Relaxed point defects in CdS2 (P21/c)

Each is one defect in a periodic cell, named by the atoms that it adds and removes. Nearby atoms may have rearranged, and its site needn't be the most stable one. Unless it was free, the lattice is the bulk crystal's, which may come from another functional.

Cd in place of one S atom (Cd25S47, charge -4), loosely relaxed in r2SCAN+rVV10:
72
Lattice="-10.2941 -6.3114 0.0236 10.2941 -6.3114 -0.0236 -4.8031 0 11.7176" pbc="T T T"
S 0.275 -2.431 0.67
Cd 2.663 -9.686 0.899
S -6.598 -6.986 0.876
S 0.078 -9.005 0.954
Cd 3.534 -6.703 0.974
Cd 2.92 -3.135 1.247
S -3.403 -9.049 1.385
S -3.205 -2.643 1.371
S -8.208 -5.839 1.507
Cd -4.079 -6.432 1.668
S 1.69 -5.273 1.723
S -4.786 -3.884 1.86
Cd 6.415 -6.359 1.972
S -1.408 -12.058 2.154
S -1.602 -5.801 2.162
S -4.953 -10.084 2.294
Cd -1.032 -3.289 2.844
S 3.108 -8.256 2.921
Cd -1.138 -9.601 3.189
S -0.891 -0.702 3.707
S -0.963 -6.941 3.761
S -7.827 -8.725 3.915
Cd 1.652 -6.443 4.05
Cd -8.694 -6.158 4.224
S -4.613 -6.884 4.268
Cd -5.385 -3.144 4.371
S 5.865 -6.799 4.456
S 0.953 -10.069 4.561
S 0.981 -3.672 4.582
Cd -5.405 -9.386 4.853
S -6.125 -5.636 4.937
S -2.713 -3.628 4.924
S 4.237 -5.648 5.011
S -2.821 -9.988 5.209
Cd -2.565 -6.159 5.81
Cd -12.523 -6.203 5.912
S -2.049 -2.513 6.541
S 1.349 -6.918 6.647
S -2.112 -8.759 6.715
S -8.841 -6.877 6.809
Cd 0.484 -9.536 6.961
S -5.819 -2.496 6.957
Cd 0.581 -3.016 7.07
S -0.186 -5.638 7.176
S -5.699 -8.794 7.423
S -10.461 -5.816 7.519
Cd 3.916 -6.248 7.584
Cd -6.27 -6.118 7.719
S -7.249 -3.669 7.887
S -3.76 -11.91 8.012
S -7.259 -10.037 7.993
S -3.786 -5.607 7.954
Cd -3.741 -3.13 8.545
Cd -3.533 -9.37 8.969
Cd -1.238 -6.089 9.419
S -3.108 -0.642 9.437
S 0.106 -8.981 9.549
S 0.215 -2.744 9.71
S 3.427 -6.718 9.992
Cd -10.701 -6.521 10.029
S -6.888 -6.973 10.174
S -1.264 -10.362 10.252
S -1.592 -3.592 10.274
Cd -7.674 -2.828 10.447
S -2.842 -7.498 10.63
Cd 2.337 -4.174 10.715
S -8.342 -5.661 10.853
S -5.119 -3.694 10.858
S -5.31 -10.094 11.018
Cd 5.515 -6.348 11.39
S 0.669 -6.115 11.352
Cd -4.837 -6.273 11.67

Cd in place of one S atom (Cd25S47, charge -3, atomic moments summing to 0.5 μB), loosely relaxed in r2SCAN+rVV10:
72
Lattice="-10.2941 -6.3114 0.0236 10.2941 -6.3114 -0.0236 -4.8031 0 11.7176" pbc="T T T"
Cd -0.042 -6.211 0.009
Cd 0.195 -12.436 0.197
S -6.282 -7.317 0.599
S 0.474 -2.527 0.728
S 0.231 -8.744 0.781
S 3.717 -6.831 0.849
Cd 2.79 -9.209 1.079
Cd 3.042 -3.217 1.119
S -3.268 -2.464 1.394
S -3.316 -8.933 1.456
S 2.143 -5.658 1.526
Cd 6.326 -6.41 1.714
Cd -4.183 -6.28 1.673
Cd -7.848 -5.701 1.7
S -1.635 -5.664 2.14
S -4.798 -10.199 2.152
S -5.706 -4.286 2.197
S -1.509 -11.926 2.255
Cd -1.245 -2.99 2.757
Cd -1.219 -9.424 3.005
S -0.935 -6.86 3.687
S 2.457 -2.55 3.778
S -0.929 -0.536 3.797
S 2.355 -8.742 3.851
Cd 1.667 -6.263 4.109
Cd -8.634 -6.255 4.234
S 5.639 -6.971 4.3
S -4.603 -6.941 4.383
S 0.871 -3.762 4.378
Cd -5.406 -3.276 4.52
S 0.843 -9.937 4.586
Cd -5.382 -9.478 4.7
S 4.16 -5.707 5.019
S -2.763 -3.748 4.98
S -2.775 -10.046 5.13
S -6.1 -5.788 5.241
Cd -2.466 -6.29 5.833
Cd 7.778 -6.328 5.824
S -2.128 -2.575 6.574
S -2.115 -8.844 6.682
S 1.27 -6.881 6.705
S -9.027 -6.884 6.79
Cd 0.498 -3.157 6.895
Cd 0.517 -9.427 7.123
S -5.79 -2.564 7.164
S -5.74 -8.873 7.278
S -10.616 -5.715 7.431
S -0.302 -5.707 7.357
Cd 3.754 -6.3 7.619
Cd -6.506 -6.278 7.752
S -7.316 -10.047 7.93
S -3.942 -12.013 7.995
S -3.911 -5.698 8.037
S -7.286 -3.703 8.049
Cd -3.633 -3.108 8.731
Cd -3.606 -9.461 8.832
S 0.098 -2.645 9.444
S -3.297 -0.606 9.543
S 0.102 -8.858 9.648
S -3.265 -6.889 9.608
Cd -0.641 -6.362 9.912
Cd -10.961 -6.38 9.967
S -6.978 -6.9 10.227
S 3.509 -6.763 10.195
S -1.426 -3.828 10.184
S -1.502 -10.09 10.347
Cd -7.814 -9.45 10.572
Cd -7.653 -2.967 10.708
S 1.842 -5.69 10.813
S -8.467 -5.56 10.771
S -5.207 -9.943 10.94
S -5.074 -3.71 10.914

S in place of one Cd atom (Cd23S49, charge -2), loosely relaxed in r2SCAN+rVV10:
72
Lattice="-10.2941 -6.3114 0.0236 10.2941 -6.3114 -0.0236 -4.8031 0 11.7176" pbc="T T T"
S 0.519 -3.256 0.677
S 0.302 -8.892 0.761
S 3.748 -6.975 0.837
S -6.57 -6.855 0.876
S -0.367 -1.482 1.036
Cd 2.891 -9.49 1.148
Cd 3.13 -3.09 1.051
S -3.373 -8.822 1.376
S 2.205 -5.733 1.448
S -3.288 -2.616 1.432
S -8.144 -5.661 1.499
Cd 6.276 -6.35 1.722
Cd -4.1 -6.219 1.738
S -4.856 -10.081 2.092
S -4.959 -3.739 2.068
S -1.544 -5.628 2.157
S -1.556 -11.892 2.309
Cd -1.219 -9.398 2.937
Cd -1.228 -2.827 3.121
S -0.899 -6.869 3.689
S 2.485 -2.525 3.688
S 2.478 -8.804 3.773
S -11.225 -6.601 4.011
Cd -8.551 -6.271 3.988
Cd 1.704 -6.278 3.978
S -4.557 -6.879 4.312
S 5.71 -6.886 4.303
S 0.942 -3.704 4.415
S 0.95 -10.017 4.466
Cd -5.353 -3.153 4.647
Cd -5.352 -9.446 4.688
S -6.1 -5.694 5.028
S 4.164 -5.68 4.977
S -2.764 -9.965 5.1
S -2.729 -3.718 5.086
Cd -2.398 -6.315 5.858
Cd -2.512 -12.504 5.986
S 1.255 -6.879 6.593
S -2.063 -2.52 6.639
S -2.124 -8.832 6.708
S -8.988 -6.851 6.673
Cd 0.496 -9.413 7.015
Cd 0.551 -3.071 6.988
S -5.761 -8.84 7.242
S -5.751 -2.545 7.206
S -0.241 -5.665 7.357
S -10.51 -5.679 7.455
Cd -6.522 -6.265 7.641
Cd 3.703 -6.306 7.583
S -7.309 -10.049 7.897
S -7.296 -3.728 7.919
S -3.908 -5.716 7.969
S -3.969 -12.027 8.06
Cd -3.552 -3.034 8.75
Cd -3.69 -9.476 8.888
S -3.251 -6.909 9.53
S 0.13 -8.888 9.631
S 0.17 -2.558 9.604
S -3.343 -0.573 9.656
Cd -0.658 -6.373 9.927
Cd -11.05 -6.372 9.965
S -7.032 -6.964 10.149
S 3.342 -6.871 10.075
S -1.382 -3.774 10.238
S -1.444 -10.07 10.283
Cd -7.634 -9.578 10.573
S -5.076 -4.019 10.642
Cd -7.615 -3.081 10.57
S -8.505 -5.669 10.824
S 1.772 -5.75 10.827
S -5.117 -10.203 10.997
Cd -4.886 -6.445 11.716

S in place of one Cd atom (Cd23S49, charge -4), loosely relaxed in r2SCAN+rVV10:
72
Lattice="-10.2941 -6.3114 0.0236 10.2941 -6.3114 -0.0236 -4.8031 0 11.7176" pbc="T T T"
Cd -0.405 -0.294 0.227
S 3.621 -7.031 0.601
S 0.504 -2.74 0.72
S 0.302 -8.896 0.797
S -6.702 -6.988 0.857
Cd 3.032 -3.262 1.138
S 2.125 -5.774 1.225
S -2.677 -2.022 1.157
Cd 2.783 -9.525 1.479
S -3.418 -8.836 1.477
S -8.331 -5.863 1.46
Cd 6.021 -6.508 1.761
Cd -4.334 -6.139 1.848
S -1.675 -5.76 2.116
S 5.42 -3.874 2.107
S -5.194 -3.794 2.147
S -1.542 -11.781 2.342
Cd -1.311 -3.185 2.907
Cd -0.929 -9.368 3.211
S 3.214 -5.875 3.622
S -0.796 -6.796 3.694
S -0.896 -0.542 3.748
S 2.414 -2.542 3.763
S 2.545 -7.883 3.874
Cd -8.645 -6.31 4.109
S 6.048 -7.031 4.45
S -4.587 -6.888 4.393
S 0.816 -3.704 4.387
S 1.163 -10.16 4.498
Cd -5.667 -3.116 4.534
Cd -5.361 -9.376 4.663
S -2.742 -9.998 5.124
S -6.165 -5.744 5.089
S -2.828 -3.726 5.086
S 4.607 -5.752 5.159
Cd -2.323 -6.271 5.781
Cd -12.514 -6.218 5.999
S 1.171 -6.865 6.382
S -2.091 -8.84 6.71
S -2.097 -2.587 6.657
S -9.008 -6.932 6.79
Cd 0.592 -9.411 6.864
Cd 0.513 -3.169 6.916
S -5.788 -2.614 7.221
S -5.765 -8.896 7.255
S -0.251 -5.709 7.4
Cd 3.487 -6.411 7.48
S -10.488 -5.699 7.539
Cd -6.549 -6.287 7.654
S -7.323 -10.088 7.922
S -3.952 -5.757 7.95
S -3.983 -12.086 8.016
S -7.311 -3.745 8.06
Cd -3.618 -9.57 8.829
Cd -3.594 -3.178 8.772
S -3.334 -6.961 9.516
S 0.082 -8.982 9.573
S 0.101 -2.558 9.556
S -3.407 -0.633 9.632
Cd -0.691 -6.435 9.832
S 3.288 -6.815 9.977
Cd -11.111 -6.383 10.021
S -7.022 -6.963 10.19
S -1.4 -3.8 10.258
S -1.482 -10.104 10.352
Cd -7.756 -9.516 10.658
Cd -7.802 -3.187 10.71
S 1.741 -5.692 10.771
S -8.545 -5.743 10.898
S -5.092 -3.832 10.874
S -5.154 -10.158 10.999
Cd -4.914 -6.369 11.708

S in place of one Cd atom (Cd23S49, charge -1, atomic moments summing to 0.7 μB), relaxed in r2SCAN+rVV10:
72
Lattice="-10.2941 -6.3114 0.0236 10.2941 -6.3114 -0.0236 -4.8031 0 11.7176" pbc="T T T"
S 0.591 -3.062 0.502
S 0.306 -8.882 0.764
S 3.73 -6.947 0.831
S -6.583 -6.866 0.872
Cd 2.887 -9.492 1.137
Cd 3.236 -3.132 1.109
S -0.386 -1.467 1.098
S -3.328 -8.814 1.384
S -3.333 -2.602 1.417
S -8.166 -5.685 1.486
S 2.196 -5.699 1.456
Cd 6.244 -6.337 1.732
Cd -4.104 -6.232 1.74
S -4.789 -10.071 2.141
S -1.518 -5.608 2.129
S -4.946 -3.739 2.087
S -1.567 -11.884 2.31
Cd -1.191 -9.369 2.954
Cd -1.293 -2.975 3.112
S -0.873 -6.825 3.684
S 2.485 -2.523 3.67
S 2.476 -8.819 3.751
S -11.254 -6.684 3.952
Cd -8.568 -6.279 3.99
Cd 1.74 -6.278 4.003
S -4.549 -6.876 4.307
S 5.711 -6.888 4.31
S 0.942 -3.706 4.386
S 0.948 -10.022 4.461
Cd -5.346 -9.436 4.72
Cd -5.378 -3.143 4.679
S -6.103 -5.698 5.016
S 4.174 -5.674 4.992
S -2.744 -9.976 5.102
S -2.764 -3.735 5.117
Cd -2.395 -6.325 5.861
Cd -2.502 -12.512 5.976
S 1.274 -6.879 6.622
S -2.054 -2.519 6.633
S -2.12 -8.837 6.713
S -8.992 -6.863 6.656
Cd 0.493 -9.411 7.003
Cd 0.554 -3.082 6.976
S -5.768 -2.541 7.226
S -5.758 -8.84 7.258
S -10.515 -5.685 7.429
S -0.236 -5.666 7.357
Cd -6.528 -6.27 7.629
Cd 3.719 -6.298 7.618
S -7.31 -10.049 7.901
S -7.309 -3.74 7.915
S -3.911 -5.71 7.978
S -3.963 -12.041 8.06
Cd -3.55 -3.058 8.722
Cd -3.691 -9.487 8.896
S -3.254 -6.9 9.539
S 0.09 -8.874 9.614
S 0.168 -2.569 9.609
S -3.337 -0.599 9.647
Cd -11.047 -6.386 9.948
Cd -0.653 -6.349 9.926
S 3.37 -6.89 10.124
S -7.025 -6.947 10.153
S -1.452 -10.08 10.291
S -1.384 -3.773 10.267
Cd -7.722 -3.081 10.531
Cd -7.626 -9.569 10.565
S -5.152 -3.986 10.647
S 1.795 -5.755 10.84
S -8.519 -5.679 10.836
S -5.115 -10.199 11.007
Cd -4.855 -6.436 11.694

S in place of one Cd atom (Cd59S121, charge +2), relaxed in r2SCAN+rVV10:
180
Lattice="7.8925 12.6228 5.8352 -10.2941 12.6228 0.0236 3.0894 0 17.5528" pbc="T T T"
Cd -7.354 9.484 1.162
S -8.132 13.241 1.565
Cd -4.16 6.318 1.779
S -4.872 8.856 2.108
S -1.403 6.887 2.188
Cd -1.201 3.034 2.867
Cd -1.216 9.518 2.915
S -0.649 5.79 3.729
S -0.869 12.038 3.716
S 2.376 3.917 3.821
S 2.478 10.022 3.774
S 1.564 6.245 4.051
Cd -8.54 12.529 4.085
Cd 1.729 12.627 4.07
S -4.567 12.034 4.338
S -4.582 18.329 4.335
S 0.952 2.594 4.426
S 0.972 8.805 4.433
S 0.958 15.18 4.455
Cd -5.311 9.442 4.721
Cd 4.975 9.419 4.698
Cd -5.248 15.757 4.725
S 4.122 6.859 4.933
S -6.109 13.247 5.014
S 4.196 13.196 5
S -2.697 8.848 5.071
S -2.69 15.168 5.08
S -2.724 21.479 5.081
Cd -2.402 12.61 5.872
Cd -2.371 18.932 5.863
Cd -2.504 6.331 5.965
S 1.237 5.744 6.518
S -2.056 10.046 6.637
S -2.069 16.376 6.644
S -2.072 22.675 6.644
S 1.293 12.019 6.667
S 1.295 18.326 6.689
Cd 0.497 3.133 7.027
Cd 0.541 9.507 7.036
Cd 0.535 15.789 7.011
S 4.533 10.047 7.237
S -5.77 16.392 7.242
S -0.227 6.903 7.331
S -5.764 10.077 7.263
S 4.566 16.389 7.259
S -0.239 13.216 7.381
S -0.23 19.537 7.392
Cd 3.819 6.349 7.564
Cd 3.749 12.628 7.608
Cd -6.535 12.654 7.642
S 2.993 8.845 7.928
S -7.319 15.203 7.93
S 3.022 15.183 7.936
S -3.934 13.221 8
S 6.369 13.153 7.956
S -3.904 19.535 7.992
S -3.97 6.926 8.06
Cd -3.612 9.496 8.801
Cd -3.596 15.773 8.787
Cd -3.591 22.084 8.795
S 0.094 3.762 9.615
S 0.102 10.058 9.63
S -3.277 12.033 9.566
S 7.041 12.023 9.555
S 0.106 16.368 9.618
S -3.28 18.328 9.557
S 0.114 22.649 9.614
Cd -0.671 12.599 9.94
Cd -0.667 18.898 9.941
Cd -0.685 6.28 9.982
S 3.299 5.703 10.101
S -6.964 12.016 10.188
S 3.339 12.006 10.16
S 3.365 18.319 10.167
S -1.439 8.841 10.288
S -1.434 15.166 10.307
S -1.435 21.465 10.314
Cd 2.573 3.122 10.549
Cd 2.574 9.436 10.554
Cd 2.557 15.735 10.553
S 1.785 6.906 10.841
S 1.789 0.595 10.854
S -5.131 8.863 10.942
S 5.168 8.861 10.902
S 1.802 13.207 10.86
S -5.127 15.174 10.923
S 5.185 15.205 10.882
S 1.828 19.522 10.87
Cd 5.475 6.299 11.663
Cd -4.803 12.617 11.716
Cd 5.474 12.615 11.686
S 5.825 16.402 12.448
S -4.48 10.061 12.503
S 5.82 10.055 12.467
S -1.104 12.017 12.545
S -4.481 16.376 12.484
S -1.109 18.33 12.541
S -1.107 24.661 12.53
S -1.107 5.707 12.575
Cd -1.881 9.485 12.856
Cd -1.876 15.793 12.859
Cd -1.872 22.114 12.865
S 2.127 3.765 13.098
S 2.135 10.072 13.103
S 2.132 16.386 13.1
S -2.643 13.222 13.237
S 7.633 13.215 13.208
S -2.65 19.542 13.214
S -2.643 6.917 13.257
Cd 1.369 6.337 13.468
Cd 1.359 12.644 13.476
Cd 1.327 18.948 13.489
S 0.592 2.554 13.785
S 3.975 6.901 13.832
S 0.593 8.864 13.781
S 3.966 13.22 13.835
S 0.595 15.177 13.79
S 0.591 21.496 13.791
S -6.325 13.213 13.862
Cd 4.293 9.465 14.614
Cd -6.011 15.767 14.625
Cd 4.281 15.774 14.62
S 4.638 5.703 15.389
S -5.667 12.018 15.423
S 4.616 12.022 15.399
S 4.62 18.331 15.418
S -2.3 10.047 15.48
S 7.978 10.048 15.467
S -2.311 16.375 15.481
Cd -3.062 12.577 15.786
Cd 7.216 12.59 15.772
Cd -3.057 18.903 15.753
S 0.933 5.683 16.028
S 0.934 12.012 16.035
S 0.904 18.321 16.048
S -3.85 15.157 16.142
S 6.445 15.175 16.127
S 6.446 8.831 16.155
S -3.843 8.851 16.172
Cd 0.174 9.438 16.389
Cd 0.159 15.745 16.411
Cd 0.163 22.066 16.407
S -0.608 13.212 16.728
S -0.635 19.528 16.733
S 2.771 2.543 16.776
S -0.574 6.896 16.764
S 2.782 8.848 16.778
S 2.758 15.179 16.774
Cd 3.093 6.279 17.484
Cd 3.087 12.619 17.544
Cd -7.188 12.598 17.551
Cd 3.083 18.931 17.567
S 3.422 3.741 18.339
S 3.436 10.047 18.338
S 3.411 16.373 18.338
S -3.509 12.035 18.414
S 6.788 12.039 18.387
S -3.55 18.339 18.466
Cd 6.033 9.523 18.69
Cd -4.275 15.786 18.665
Cd 6.012 15.796 18.7
S -0.259 10.067 18.951
S -0.32 16.381 18.971
S -0.285 22.689 18.962
S 5.236 13.224 19.077
S 5.216 6.86 19.165
Cd -1.043 12.643 19.335
Cd 9.265 12.646 19.309
Cd -1.024 18.964 19.342
S 1.557 13.218 19.698
S -1.86 15.184 19.676
S 1.564 19.533 19.71
S -1.825 21.49 19.658
Cd 1.886 15.779 20.464
Cd 1.888 22.088 20.482
S 5.596 16.375 21.324
S 2.209 18.326 21.267
Cd 4.825 18.909 21.639
S 8.825 11.997 21.857
Cd 8.056 15.729 22.236

One Cd vacancy (Cd59S120, charge -2), relaxed in r2SCAN+rVV10:
179
Lattice="7.8925 12.6228 5.8352 -10.2941 12.6228 0.0236 3.0894 0 17.5528" pbc="T T T"
Cd -7.365 9.503 1.166
S -8.137 13.246 1.533
Cd -4.11 6.338 1.789
S -4.898 8.878 2.088
S -1.559 6.895 2.159
Cd -1.157 3.275 3.006
Cd -1.108 9.399 2.979
S -0.762 5.779 3.717
S -0.879 12.013 3.708
S 2.438 3.875 3.81
S 2.479 10.089 3.769
Cd -8.568 12.614 4.093
Cd 1.724 12.576 4.086
S -4.566 12.019 4.334
S 1.005 2.516 4.445
S 1.024 8.758 4.409
S 0.963 15.163 4.448
S -4.514 18.338 4.356
Cd 4.896 9.33 4.698
Cd -5.333 9.443 4.704
Cd -5.449 15.819 4.662
S 4.126 6.845 4.875
S -6.1 13.23 5.02
S 4.205 13.22 4.993
S -2.753 8.883 5.077
S -2.771 15.191 5.075
S -2.734 21.506 5.071
Cd -2.302 6.307 5.78
Cd -2.403 12.638 5.841
Cd 7.866 12.632 5.852
Cd -2.424 18.947 5.864
S 1.243 5.747 6.526
S -2.091 10.078 6.633
S -2.08 16.374 6.632
S -2.076 22.693 6.636
S 1.29 12.021 6.71
S 1.298 18.343 6.695
Cd 0.56 3.276 6.947
Cd 0.526 9.437 6.877
Cd 0.516 15.801 7.002
S 4.524 10.084 7.236
S -5.768 10.079 7.263
S -5.749 16.383 7.27
S 4.537 16.388 7.25
Cd 3.654 6.33 7.441
S -0.239 6.899 7.408
S -0.25 13.233 7.382
S -0.25 19.545 7.373
Cd -6.536 12.662 7.628
Cd 3.777 12.656 7.611
S 2.985 8.885 7.934
S 2.99 15.189 7.928
S -3.908 6.899 7.976
S -3.927 13.219 8.008
S 6.368 13.272 8.008
S -7.294 15.187 7.958
S -3.978 19.536 7.995
Cd 6.671 9.467 8.746
Cd -3.595 9.447 8.77
Cd -3.61 15.786 8.779
S 7.009 12.028 9.539
S 0.098 3.745 9.608
S 0.082 10.056 9.565
S -3.288 12.016 9.571
S 0.084 16.373 9.623
S -3.295 18.35 9.554
S 0.083 22.689 9.622
Cd -0.659 6.281 9.916
Cd -0.679 12.578 9.925
Cd -0.693 18.908 9.929
S 3.33 5.722 10.111
S -6.962 12.015 10.192
S 3.335 12.022 10.18
S 3.333 18.326 10.178
S -1.443 8.865 10.307
S -1.452 15.166 10.315
S -1.458 21.485 10.307
Cd 2.565 3.154 10.532
Cd 2.537 9.443 10.521
Cd 2.569 15.758 10.541
S 1.802 0.599 10.874
S 1.801 6.899 10.872
S -5.122 8.873 10.931
S 5.153 8.877 10.908
S 1.786 13.219 10.858
S -5.129 15.179 10.939
S 5.157 15.181 10.923
S 1.783 19.525 10.851
Cd 5.462 6.31 11.667
Cd -4.815 12.621 11.719
Cd 5.514 12.639 11.698
S -1.102 5.716 12.544
S -4.471 10.062 12.499
S 5.805 10.07 12.473
S -4.486 16.379 12.501
S 5.799 16.371 12.491
S -1.108 12.035 12.553
S -1.111 18.349 12.552
S -1.116 24.658 12.557
Cd -1.865 9.493 12.857
Cd -1.888 15.811 12.871
Cd -1.887 22.125 12.864
S 2.144 3.755 13.1
S 2.125 10.077 13.086
S 2.124 16.389 13.096
S -2.642 6.918 13.235
S -2.654 13.231 13.242
S 7.659 13.264 13.226
S -2.661 19.543 13.235
Cd 1.369 6.327 13.492
Cd 1.367 12.651 13.473
Cd 1.383 18.972 13.468
S 0.601 2.559 13.795
S 3.966 6.91 13.836
S 0.594 8.874 13.795
S 3.964 13.224 13.841
S 0.585 15.186 13.788
S 0.588 21.497 13.788
S -6.336 13.219 13.87
Cd 4.288 9.468 14.63
Cd 4.296 15.785 14.622
Cd -5.989 15.776 14.673
S 4.606 5.716 15.404
S -5.684 12.022 15.432
S 4.614 12.029 15.403
S 4.613 18.343 15.397
S -2.306 10.07 15.477
S 7.982 10.06 15.453
S -2.313 16.368 15.482
Cd -3.093 12.62 15.805
Cd 7.223 12.599 15.775
Cd -3.087 18.918 15.799
S 0.933 12.014 16.019
S 0.942 18.332 16.017
S 0.975 5.716 16.055
S 6.453 15.17 16.147
S -3.839 8.856 16.164
S 6.439 8.868 16.152
S -3.846 15.185 16.222
Cd 0.158 9.441 16.43
Cd 0.159 15.758 16.404
Cd 0.157 22.059 16.405
S -0.599 6.898 16.708
S -0.606 13.216 16.709
S -0.6 19.524 16.722
S 2.771 2.559 16.774
S 2.759 8.885 16.765
S 2.77 15.182 16.77
Cd 3.092 18.931 17.546
Cd 3.094 12.625 17.559
Cd 3.189 6.368 17.653
S 3.413 3.759 18.337
S 3.405 10.087 18.323
S 3.418 16.372 18.339
S -3.509 12.036 18.408
S 6.773 11.984 18.381
S -3.51 18.375 18.365
Cd 6.024 15.792 18.697
Cd 5.977 9.382 18.754
Cd -4.286 15.878 18.852
S -0.249 16.377 18.949
S -0.255 22.699 18.948
S -0.245 10.07 18.984
S 5.26 13.22 19.074
S 5.267 6.884 19.188
Cd -1.026 12.635 19.332
Cd 9.229 12.627 19.327
Cd -1.077 18.936 19.356
S -1.78 15.165 19.637
S -1.788 21.49 19.641
S 1.573 13.223 19.705
S 1.567 19.523 19.693
Cd 1.874 15.777 20.505
Cd 1.881 22.083 20.484
S 5.592 16.368 21.312
S 2.227 18.34 21.262
Cd 4.827 18.904 21.627
S 8.815 11.978 21.879
Cd 8.074 15.765 22.253
